Relaxed structures from a DFT study of Sc on Mo's site at the 1/2⟨111⟩ 71° mixed dislocation in Mo (Im-3m)

They can include metastable forms and reference structures, such as a clean host or a free molecule. Learned potentials proposed many of the starting structures, and made any amorphous part.

The defect in the dipole's cell (Mo608Sc), relaxed in PBEsol with the first 420 atoms held:
609
Lattice="37.2058 0 -0.4518 1.2365 31.0146 0.4354 0 0 8.1315" pbc="T T T"
Mo 36.503 13.11 -0.17
Mo 32.739 15.192 -0.154
Mo 32.927 1.933 -0.083
Mo 28.993 4.07 -0.117
Mo 36.82 4.25 -0.085
Mo 21.181 4.267 -0.144
Mo 25.13 6.333 -0.12
Mo 32.86 6.316 -0.112
Mo 17.371 6.608 -0.111
Mo 28.992 8.49 -0.117
Mo 36.648 8.634 -0.127
Mo 21.357 8.67 -0.1
Mo 32.789 10.741 -0.128
Mo 25.204 10.775 -0.101
Mo 28.992 12.929 -0.115
Mo 21.506 13.174 -0.055
Mo 13.905 9.036 0.001
Mo 17.725 11.089 -0.047
Mo 14.124 13.567 0.037
Mo 17.855 15.637 0.018
Mo 10.41 11.468 0.111
Mo 10.399 15.875 0.106
Mo 6.924 9.01 0.228
Mo 6.688 13.537 0.182
Mo 2.95 15.581 0.2
Mo 3.434 6.584 0.337
Mo 3.089 11.046 0.273
Mo 3.693 2.279 0.429
Mo 7.634 4.643 0.438
Mo 38.205 30.953 0.424
Mo 7.77 0.3 0.521
Mo 15.705 0.194 0.643
Mo 11.747 2.535 0.604
Mo 15.888 4.507 0.737
Mo 11.963 6.821 0.708
Mo 35.222 15.301 0.719
Mo 35.569 2.031 0.842
Mo 31.592 4.093 0.797
Mo 23.794 4.17 0.767
Mo 27.705 6.286 0.785
Mo 35.445 6.386 0.794
Mo 19.969 6.503 0.786
Mo 31.546 8.502 0.784
Mo 23.896 8.584 0.795
Mo 16.336 8.886 0.841
Mo 27.727 10.72 0.792
Mo 35.31 10.815 0.764
Mo 20.198 10.967 0.831
Mo 31.505 12.939 0.774
Mo 23.987 13.062 0.827
Mo 16.582 13.432 0.902
Mo 5.072 28.987 0.946
Mo 9.275 9.206 1.041
Mo 12.848 11.391 0.952
Mo 9.16 13.642 1.036
Mo 12.898 15.846 0.98
Mo 16.654 17.957 0.961
Mo 9.136 18.08 1.014
Mo 5.331 20.204 1.024
Mo 12.914 20.298 0.997
Mo 1.457 22.284 1.022
Mo 9.094 22.517 1.004
Mo 5.196 24.632 0.994
Mo 12.935 24.733 1.003
Mo 1.182 26.657 0.961
Mo 9.049 26.926 0.991
Mo 12.955 29.146 1.013
Mo 5.542 11.198 1.137
Mo 5.418 15.718 1.07
Mo 1.664 17.777 1.082
Mo 6.079 6.699 1.244
Mo 1.978 8.735 1.219
Mo 1.771 13.242 1.159
Mo 2.253 4.361 1.279
Mo 2.436 0.066 1.365
Mo 6.379 2.417 1.367
Mo 36.948 28.74 1.36
Mo 10.411 0.344 1.469
Mo 10.405 4.759 1.465
Mo 37.551 19.973 1.516
Mo 37.207 24.435 1.452
Mo 14.434 2.425 1.569
Mo 37.691 15.438 1.589
Mo 26.396 4.1 1.68
Mo 34.199 4.157 1.712
Mo 18.549 4.379 1.656
Mo 30.28 6.28 1.691
Mo 22.553 6.41 1.687
Mo 14.726 6.717 1.691
Mo 26.442 8.519 1.693
Mo 34.1 8.553 1.686
Mo 18.83 8.77 1.719
Mo 30.258 10.707 1.687
Mo 22.694 10.862 1.719
Mo 26.483 12.975 1.71
Mo 34.012 13.005 1.66
Mo 15.277 11.234 1.798
Mo 19.039 13.299 1.776
Mo 11.562 9.219 1.891
Mo 11.65 13.653 1.893
Mo 7.902 15.827 1.942
Mo 15.384 15.757 1.855
Mo 11.649 18.09 1.903
Mo 15.437 20.244 1.889
Mo 7.852 20.278 1.916
Mo 3.993 22.384 1.915
Mo 11.648 22.529 1.905
Mo 7.78 24.703 1.9
Mo 3.821 26.769 1.873
Mo 11.648 26.949 1.905
Mo 7.714 29.086 1.871
Mo 15.577 29.082 1.937
Mo 7.973 11.368 1.982
Mo 4.231 13.387 2.03
Mo 4.138 17.908 1.959
Mo 0.83 6.478 2.149
Mo 4.482 8.855 2.097
Mo 0.609 10.919 2.105
Mo 1.02 2.149 2.216
Mo 4.919 4.491 2.198
Mo 8.834 6.815 2.218
Mo 35.532 30.827 2.206
Mo 5.109 0.192 2.293
Mo 9.07 2.532 2.331
Mo 13.05 0.301 2.416
Mo 17.114 2.289 2.507
Mo 13.177 4.653 2.495
Mo 36.503 13.11 2.54
Mo 36.41 17.632 2.47
Mo 32.927 1.933 2.628
Mo 28.993 4.07 2.593
Mo 36.82 4.25 2.625
Mo 21.181 4.267 2.567
Mo 25.13 6.333 2.59
Mo 32.86 6.316 2.599
Mo 17.371 6.608 2.6
Mo 28.992 8.49 2.594
Mo 36.648 8.634 2.584
Mo 21.357 8.67 2.61
Mo 32.789 10.741 2.583
Mo 25.204 10.775 2.61
Mo 28.992 12.929 2.596
Mo 32.739 15.192 2.556
Mo 13.905 9.036 2.712
Mo 17.725 11.089 2.663
Mo 21.506 13.174 2.656
Mo 14.124 13.567 2.748
Mo 17.855 15.637 2.729
Mo 2.414 28.87 2.735
Mo 10.41 11.467 2.822
Mo 10.399 15.875 2.816
Mo 6.629 18.014 2.839
Mo 14.158 18.044 2.789
Mo 2.826 20.1 2.846
Mo 10.383 20.311 2.812
Mo 6.541 22.465 2.813
Mo 14.199 22.5 2.805
Mo 2.604 24.541 2.802
Mo 10.36 24.739 2.807
Mo 6.441 26.862 2.786
Mo 14.244 26.919 2.819
Mo 10.339 29.147 2.796
Mo 6.924 9.01 2.939
Mo 6.688 13.537 2.893
Mo 2.95 15.581 2.911
Mo 3.434 6.584 3.047
Mo 3.089 11.046 2.983
Mo 3.693 2.279 3.139
Mo 7.634 4.643 3.148
Mo 38.205 30.953 3.135
Mo 7.77 0.3 3.232
Mo 11.747 2.535 3.315
Mo 15.705 0.194 3.353
Mo 15.888 4.507 3.448
Mo 11.963 6.821 3.419
Mo 35.222 15.301 3.429
Mo 31.592 4.093 3.508
Mo 23.794 4.17 3.477
Mo 27.705 6.286 3.495
Mo 35.445 6.386 3.505
Mo 19.969 6.503 3.497
Mo 31.546 8.502 3.495
Mo 23.896 8.584 3.505
Mo 27.727 10.72 3.502
Mo 35.31 10.815 3.475
Mo 20.198 10.967 3.542
Mo 31.505 12.939 3.485
Mo 23.987 13.062 3.537
Mo 35.569 2.031 3.553
Mo 16.336 8.886 3.552
Mo 16.582 13.432 3.612
Mo 12.848 11.391 3.662
Mo 9.16 13.642 3.746
Mo 12.898 15.846 3.691
Mo 16.654 17.957 3.672
Mo 9.136 18.08 3.725
Mo 5.331 20.204 3.735
Mo 12.914 20.298 3.707
Mo 1.457 22.284 3.732
Mo 9.094 22.517 3.714
Mo 5.196 24.632 3.704
Mo 12.935 24.733 3.714
Mo 1.182 26.657 3.671
Mo 9.049 26.926 3.701
Mo 5.072 28.987 3.657
Mo 12.955 29.146 3.724
Mo 9.274 9.205 3.752
Mo 5.542 11.198 3.848
Mo 5.418 15.718 3.78
Mo 1.664 17.777 3.792
Mo 1.978 8.735 3.929
Mo 1.771 13.242 3.869
Mo 2.253 4.361 3.99
Mo 6.079 6.699 3.954
Mo 2.436 0.066 4.075
Mo 6.379 2.417 4.078
Mo 36.948 28.74 4.071
Mo 10.411 0.344 4.179
Mo 10.405 4.759 4.176
Mo 37.551 19.973 4.227
Mo 37.207 24.435 4.163
Mo 14.434 2.425 4.279
Mo 37.691 15.438 4.299
Mo 26.396 4.1 4.39
Mo 34.199 4.157 4.423
Mo 18.549 4.379 4.367
Mo 30.28 6.28 4.402
Mo 22.553 6.41 4.398
Mo 14.726 6.717 4.402
Mo 26.442 8.519 4.404
Mo 34.1 8.553 4.396
Mo 18.83 8.77 4.429
Mo 30.258 10.707 4.397
Mo 22.694 10.862 4.429
Mo 26.483 12.975 4.42
Mo 34.012 13.005 4.37
Mo 15.277 11.234 4.509
Mo 19.039 13.299 4.487
Mo 11.562 9.219 4.602
Mo 11.65 13.653 4.603
Mo 15.384 15.757 4.565
Mo 11.649 18.09 4.613
Mo 15.437 20.244 4.6
Mo 7.852 20.278 4.627
Mo 3.993 22.384 4.626
Mo 11.648 22.529 4.616
Mo 7.78 24.703 4.61
Mo 3.821 26.769 4.584
Mo 11.648 26.949 4.616
Mo 7.714 29.086 4.581
Mo 15.577 29.082 4.647
Mo 7.973 11.368 4.693
Mo 4.231 13.387 4.741
Mo 7.902 15.827 4.653
Mo 4.138 17.908 4.669
Mo 4.482 8.855 4.808
Mo 0.609 10.919 4.816
Mo 1.02 2.149 4.926
Mo 4.919 4.491 4.909
Mo 0.83 6.478 4.86
Mo 8.834 6.815 4.928
Mo 35.532 30.827 4.917
Mo 5.109 0.192 5.004
Mo 9.07 2.532 5.041
Mo 13.05 0.301 5.126
Mo 17.114 2.289 5.218
Mo 13.177 4.653 5.205
Mo 36.41 17.632 5.18
Mo 32.927 1.933 5.338
Mo 28.993 4.07 5.304
Mo 36.82 4.25 5.336
Mo 21.181 4.267 5.277
Mo 25.13 6.333 5.301
Mo 32.86 6.316 5.309
Mo 17.371 6.608 5.31
Mo 28.992 8.49 5.304
Mo 36.648 8.634 5.294
Mo 21.357 8.67 5.321
Mo 32.788 10.741 5.293
Mo 25.204 10.775 5.32
Mo 28.992 12.929 5.307
Mo 36.503 13.11 5.251
Mo 32.739 15.192 5.267
Mo 13.905 9.036 5.422
Mo 17.725 11.089 5.374
Mo 21.506 13.174 5.366
Mo 17.855 15.637 5.439
Mo 2.414 28.87 5.445
Mo 10.41 11.467 5.532
Mo 14.124 13.567 5.459
Mo 10.399 15.875 5.527
Mo 14.158 18.044 5.5
Mo 10.383 20.311 5.522
Mo 6.541 22.465 5.524
Mo 14.199 22.5 5.516
Mo 2.604 24.541 5.512
Mo 10.36 24.739 5.518
Mo 6.441 26.862 5.497
Mo 14.244 26.919 5.529
Mo 10.339 29.147 5.507
Mo 6.924 9.01 5.649
Mo 6.688 13.537 5.603
Mo 2.95 15.581 5.621
Mo 6.629 18.014 5.55
Mo 2.826 20.1 5.556
Mo 3.089 11.046 5.694
Mo 3.693 2.279 5.85
Mo 3.434 6.584 5.758
Mo 38.205 30.953 5.845
Mo 7.77 0.3 5.942
Mo 7.634 4.642 5.859
Mo 11.747 2.535 6.025
Mo 15.705 0.194 6.064
Mo 11.963 6.821 6.129
Mo 35.222 15.301 6.14
Mo 31.592 4.093 6.218
Mo 23.794 4.17 6.188
Mo 15.888 4.507 6.158
Mo 27.705 6.286 6.206
Mo 35.445 6.386 6.215
Mo 19.969 6.503 6.207
Mo 31.546 8.502 6.205
Mo 23.896 8.584 6.216
Mo 27.727 10.72 6.213
Mo 35.31 10.815 6.185
Mo 31.505 12.939 6.195
Mo 23.987 13.062 6.248
Mo 35.569 2.031 6.263
Mo 16.336 8.886 6.262
Mo 20.198 10.967 6.252
Mo 16.582 13.432 6.323
Mo 12.848 11.39 6.373
Mo 12.898 15.846 6.401
Mo 16.654 17.957 6.382
Mo 9.136 18.08 6.435
Mo 5.331 20.204 6.445
Mo 12.914 20.298 6.418
Mo 1.457 22.284 6.443
Mo 9.094 22.517 6.425
Mo 5.196 24.632 6.415
Mo 12.935 24.733 6.424
Mo 1.182 26.657 6.382
Mo 9.049 26.926 6.412
Mo 5.072 28.987 6.367
Mo 12.955 29.146 6.434
Mo 9.274 9.206 6.463
Mo 9.16 13.642 6.457
Mo 5.418 15.718 6.491
Mo 1.664 17.777 6.503
Mo 1.978 8.735 6.64
Mo 5.542 11.198 6.558
Mo 1.771 13.242 6.58
Mo 2.253 4.361 6.7
Mo 6.079 6.699 6.665
Mo 2.436 0.066 6.786
Mo 6.379 2.417 6.789
Mo 36.948 28.74 6.781
Mo 10.411 0.344 6.89
Mo 10.405 4.758 6.887
Mo 37.551 19.973 6.937
Mo 37.207 24.435 6.873
Mo 14.434 2.425 6.99
Mo 37.691 15.438 7.009
Mo 26.396 4.1 7.101
Mo 34.199 4.157 7.134
Mo 18.549 4.379 7.078
Mo 30.28 6.28 7.113
Mo 22.553 6.41 7.109
Mo 14.726 6.717 7.113
Mo 26.442 8.519 7.115
Mo 34.1 8.553 7.107
Mo 18.83 8.77 7.14
Mo 30.258 10.707 7.108
Mo 22.694 10.862 7.14
Mo 26.483 12.975 7.131
Mo 34.012 13.005 7.081
Mo 15.277 11.234 7.22
Mo 19.039 13.299 7.198
Mo 11.562 9.219 7.313
Mo 11.65 13.653 7.314
Mo 15.384 15.757 7.276
Mo 11.649 18.09 7.324
Mo 15.437 20.244 7.311
Mo 7.852 20.278 7.338
Mo 3.993 22.384 7.337
Mo 11.648 22.529 7.327
Mo 7.78 24.703 7.321
Mo 3.821 26.769 7.295
Mo 11.648 26.949 7.327
Mo 7.714 29.086 7.292
Mo 7.973 11.368 7.404
Mo 7.902 15.827 7.364
Mo 4.138 17.908 7.38
Mo 15.577 29.082 7.358
Mo 4.482 8.855 7.519
Mo 0.609 10.919 7.527
Mo 4.231 13.387 7.452
Mo 1.02 2.149 7.637
Mo 4.919 4.491 7.62
Mo 0.83 6.478 7.571
Mo 8.834 6.815 7.639
Mo 35.532 30.827 7.627
Mo 5.109 0.192 7.715
Mo 13.05 0.301 7.837
Mo 9.07 2.532 7.752
Mo 17.114 2.289 7.929
Mo 13.177 4.653 7.916
Mo 36.41 17.632 7.89
Mo 14.158 18.044 8.211
Mo 10.383 20.311 8.233
Mo 6.541 22.465 8.235
Mo 14.199 22.5 8.227
Mo 2.604 24.541 8.223
Mo 10.36 24.739 8.229
Mo 6.441 26.862 8.208
Mo 14.244 26.919 8.24
Mo 2.414 28.87 8.156
Mo 10.339 29.147 8.218
Mo 6.629 18.014 8.261
Mo 2.826 20.1 8.267
Mo 25.064 1.936 -0.147
Mo 25.255 15.255 -0.068
Mo 21.597 17.716 0.01
Mo 25.35 19.756 -0.018
Mo 21.8 22.24 0.068
Sc 25.987 24.281 0.105
Mo 22.092 26.636 0.132
Mo 26.218 28.589 0.228
Mo 22.276 30.947 0.222
Mo 30.278 26.285 0.339
Mo 30.235 30.681 0.324
Mo 34.27 28.607 0.425
Mo 34.57 24.32 0.548
Mo 35.094 19.823 0.65
Mo 19.78 2.159 0.72
Mo 31.48 17.38 0.749
Mo 31.342 21.827 0.74
Mo 27.685 1.875 0.777
Mo 27.743 15.169 0.806
Mo 27.787 19.609 0.835
Mo 20.318 15.506 0.893
Mo 24.053 17.575 0.884
Mo 24.282 22.095 0.946
Mo 20.437 20.049 0.955
Mo 16.744 22.436 0.993
Mo 20.666 24.514 1.007
Mo 16.847 26.85 1.021
Mo 28.826 24.23 1.147
Mo 24.742 26.538 1.082
Mo 20.867 28.858 1.07
Mo 24.94 30.818 1.149
Mo 28.914 28.495 1.206
Mo 32.876 30.725 1.271
Mo 33.026 26.385 1.357
Mo 18.371 0.067 1.57
Mo 22.43 2.037 1.641
Mo 33.951 17.486 1.605
Mo 33.704 22.013 1.555
Mo 30.303 1.875 1.705
Mo 30.242 15.145 1.681
Mo 26.515 17.438 1.747
Mo 30.223 19.555 1.671
Mo 22.783 15.377 1.768
Mo 19.132 17.843 1.842
Mo 22.91 19.924 1.83
Mo 26.704 21.956 1.78
Mo 19.281 22.349 1.888
Mo 23.277 24.407 1.899
Mo 15.512 24.687 1.908
Mo 19.462 26.752 1.933
Mo 27.499 26.364 2.027
Mo 23.535 28.718 1.99
Mo 27.596 30.718 2.091
Mo 31.588 28.502 2.177
Mo 31.823 24.211 2.291
Mo 35.728 26.529 2.302
Mo 36.155 22.164 2.401
Mo 32.66 19.659 2.513
Mo 25.064 1.935 2.564
Mo 25.255 15.256 2.643
Mo 28.992 17.361 2.603
Mo 29.051 21.789 2.598
Mo 21.595 17.713 2.721
Mo 25.358 19.757 2.698
Mo 17.946 20.157 2.78
Mo 21.8 22.245 2.782
Mo 18.086 24.61 2.812
Mo 22.089 26.634 2.846
Mo 25.941 24.305 2.874
Mo 26.221 28.593 2.943
Mo 18.216 28.979 2.861
Mo 22.273 30.953 2.933
Mo 30.236 30.684 3.036
Mo 30.282 26.287 3.061
Mo 34.269 28.607 3.136
Mo 34.569 24.32 3.258
Mo 19.781 2.156 3.431
Mo 35.094 19.823 3.36
Mo 27.685 1.878 3.486
Mo 27.743 15.167 3.516
Mo 31.482 17.379 3.459
Mo 27.786 19.612 3.543
Mo 31.344 21.826 3.451
Mo 20.318 15.506 3.603
Mo 24.052 17.574 3.59
Mo 20.437 20.048 3.663
Mo 24.291 22.115 3.652
Mo 16.742 22.435 3.703
Mo 20.673 24.514 3.716
Mo 16.846 26.85 3.731
Mo 28.761 24.212 3.829
Mo 24.759 26.513 3.773
Mo 20.867 28.861 3.777
Mo 28.909 28.487 3.911
Mo 24.939 30.819 3.858
Mo 32.879 30.726 3.981
Mo 33.023 26.384 4.066
Mo 18.369 0.068 4.282
Mo 33.951 17.485 4.315
Mo 33.704 22.013 4.266
Mo 30.302 1.875 4.417
Mo 22.43 2.039 4.353
Mo 30.242 15.145 4.393
Mo 30.223 19.553 4.386
Mo 22.782 15.375 4.479
Mo 26.516 17.44 4.46
Mo 22.907 19.919 4.539
Mo 26.723 21.942 4.474
Mo 19.131 17.842 4.553
Mo 19.281 22.35 4.601
Mo 23.266 24.404 4.607
Mo 15.511 24.686 4.619
Mo 19.463 26.75 4.646
Mo 27.495 26.37 4.732
Mo 23.533 28.723 4.704
Mo 27.598 30.715 4.804
Mo 31.586 28.504 4.89
Mo 31.829 24.206 5.005
Mo 35.729 26.529 5.013
Mo 36.155 22.163 5.111
Mo 32.66 19.657 5.224
Mo 25.065 1.935 5.274
Mo 28.994 17.358 5.313
Mo 29.063 21.796 5.306
Mo 25.255 15.257 5.352
Mo 21.596 17.712 5.43
Mo 25.346 19.752 5.396
Mo 17.945 20.157 5.49
Mo 21.802 22.237 5.485
Mo 25.939 24.276 5.464
Mo 18.086 24.61 5.522
Mo 22.094 26.642 5.549
Mo 26.208 28.591 5.647
Mo 18.214 28.979 5.57
Mo 22.275 30.949 5.642
Mo 30.24 30.689 5.743
Mo 30.278 26.273 5.758
Mo 34.269 28.606 5.845
Mo 34.572 24.32 5.967
Mo 19.781 2.156 6.142
Mo 35.094 19.822 6.07
Mo 27.685 1.876 6.199
Mo 27.743 15.168 6.228
Mo 31.481 17.379 6.171
Mo 31.348 21.826 6.166
Mo 20.318 15.507 6.314
Mo 24.052 17.572 6.304
Mo 27.781 19.619 6.256
Mo 20.436 20.048 6.376
Mo 24.295 22.121 6.36
Mo 16.744 22.436 6.415
Mo 20.681 24.513 6.427
Mo 16.847 26.85 6.443
Mo 28.747 24.22 6.531
Mo 24.766 26.489 6.478
Mo 20.865 28.86 6.49
Mo 28.908 28.484 6.623
Mo 24.939 30.82 6.57
Mo 32.878 30.726 6.693
Mo 33.026 26.385 6.777
Mo 18.372 0.066 6.992
Mo 33.951 17.485 7.026
Mo 33.707 22.012 6.977
Mo 30.304 1.878 7.126
Mo 22.43 2.037 7.062
Mo 30.243 15.143 7.103
Mo 30.221 19.559 7.096
Mo 26.719 21.889 7.149
Mo 22.782 15.377 7.189
Mo 26.513 17.44 7.168
Mo 22.904 19.913 7.248
Mo 19.132 17.842 7.263
Mo 19.283 22.349 7.309
Mo 23.243 24.399 7.311
Mo 15.509 24.686 7.33
Mo 27.533 26.405 7.427
Mo 19.464 26.751 7.354
Mo 23.53 28.725 7.41
Mo 27.595 30.714 7.511
Mo 31.586 28.499 7.597
Mo 31.845 24.207 7.713
Mo 35.728 26.529 7.724
Mo 36.156 22.163 7.821
Mo 32.661 19.657 7.934
Mo 28.99 17.363 8.022
Mo 29.045 21.81 8.027
Mo 17.945 20.157 8.201
Mo 18.091 24.61 8.232
Mo 18.214 28.98 8.281
